Relaxed surfaces of FeTe2 (C2/m)

Miller indices refer to the conventional cell with roughly a = 19.6 Å, b = 3.8 Å, c = 5.4 Å, beta = 90.1°. A slab's termination, or an adsorbate's site, needn't be the most stable one. Unless it was free, the lattice is the bulk crystal's, which may come from another functional.

A (60-1) slab (24 Fe and 48 Te atoms, net moment 22.4 μB), relaxed in r2SCAN+rVV10:
72
Lattice="7.7294 0 0 1.9323 19.5988 0 0 0 25.7362" pbc="T T F"
Te 7.707 2.421 7.675
Te 1.931 12.516 8.236
Te 5.803 12.522 8.183
Te 3.804 15.549 8.2
Te 7.791 15.543 8.196
Te 7.666 18.447 8.348
Te 3.999 18.414 8.396
Te 3.856 5.635 8.545
Te 1.933 9.078 8.5
Te 5.797 9.069 8.516
Te 3.835 2.139 8.603
Fe 1.904 3.862 8.813
Fe 5.778 3.851 8.837
Te 7.703 5.669 8.809
Fe 3.88 10.829 8.804
Fe 7.716 10.822 8.794
Fe 0.032 0.202 8.982
Fe 1.935 14.723 9.924
Fe 5.792 14.755 9.862
Fe 3.884 18.741 10.943
Fe 7.773 18.749 10.904
Te 1.968 7.893 11.229
Te 3.88 0.951 11.25
Te 5.802 7.892 11.256
Te 3.876 11.047 11.333
Te 7.722 11.009 11.324
Te 7.775 0.895 11.412
Fe 3.875 5.937 11.354
Te 1.964 16.952 11.393
Te 5.817 17.01 11.366
Te 1.917 4.1 11.466
Te 5.893 4.132 11.485
Fe 7.777 6.039 11.511
Te 7.71 13.819 11.599
Te 3.855 13.878 11.634
Fe 1.946 10.023 12.865
Fe 5.783 10.003 12.871
Te 3.874 6.148 14.103
Te 7.749 6.207 14.137
Fe 7.682 13.987 14.226
Te 5.765 3.074 14.343
Te 1.836 15.894 14.251
Te 5.812 15.926 14.27
Te 7.683 19.131 14.324
Te 1.912 3.016 14.37
Te 3.853 8.979 14.403
Te 7.737 9.018 14.412
Fe 3.854 14.09 14.383
Te 1.927 12.134 14.48
Te 5.761 12.133 14.507
Te 3.849 19.075 14.486
Fe 3.846 1.286 14.793
Fe 7.686 1.277 14.832
Fe 5.795 5.303 15.812
Fe 1.938 5.271 15.875
Fe 5.765 0.225 16.754
Fe 3.85 9.197 16.932
Fe 7.742 9.204 16.942
Te 7.756 14.357 16.927
Fe 1.951 16.175 16.899
Fe 5.825 16.164 16.923
Te 3.894 17.887 17.133
Te 5.797 10.948 17.236
Te 1.933 10.957 17.22
Te 3.874 14.391 17.191
Te 3.731 1.612 17.341
Te 7.793 1.579 17.388
Te 3.925 4.477 17.536
Te 7.668 4.483 17.54
Te 5.799 7.51 17.5
Te 1.926 7.504 17.553
Te 7.752 17.605 18.061

A (100) slab (6 Fe and 12 Te atoms, net moment 5.2 μB), relaxed in r2SCAN+rVV10:
18
Lattice="3.8647 0 0 0 5.586 0 0 0 33.0401" pbc="T T F"
Te 0 1.532 7.145
Fe 1.932 2.88 8.301
Te 0 4.622 8.877
Te 1.932 1.721 10.572
Fe 0 0.058 11.429
Te 1.932 3.98 12.345
Te 0 1.103 13.88
Fe 1.932 2.756 14.656
Te 0 4.233 15.796
Te 1.932 1.644 17.244
Fe 0 3.121 18.384
Te 1.932 4.774 19.16
Te 0 1.897 20.695
Fe 1.932 0.233 21.611
Te 0 4.156 22.468
Te 1.932 1.255 24.163
Fe 0 2.998 24.739
Te 1.932 4.346 25.895

A (201) slab (9 Fe and 18 Te atoms, net moment 6.9 μB), relaxed in r2SCAN+rVV10:
27
Lattice="3.8647 0 0 1.9323 11.4841 0 0 0 29.6634" pbc="T T F"
Te 1.932 10.131 7.31
Te 1.932 1.384 8.687
Fe 3.865 10.188 9.035
Te 3.865 7.463 9.15
Fe 3.865 2.638 10.017
Te 1.932 4.313 10.713
Fe 1.932 6.969 10.896
Te 1.932 9.943 10.852
Te 3.865 1.144 12.103
Te 3.865 6.968 12.688
Te 1.932 3.805 13.802
Fe 1.932 1.216 13.917
Te 3.865 9.885 13.941
Fe 3.865 5.377 14.832
Te 3.865 0.87 15.722
Fe 1.932 9.539 15.746
Te 1.932 6.95 15.862
Te 3.865 3.787 16.975
Te 3.865 9.611 17.561
Te 1.932 0.812 18.812
Fe 1.932 3.785 18.768
Te 1.932 6.441 18.95
Fe 3.865 8.117 19.647
Te 3.865 3.292 20.513
Fe 3.865 0.567 20.628
Te 1.932 9.371 20.976
Te 1.932 0.624 22.353
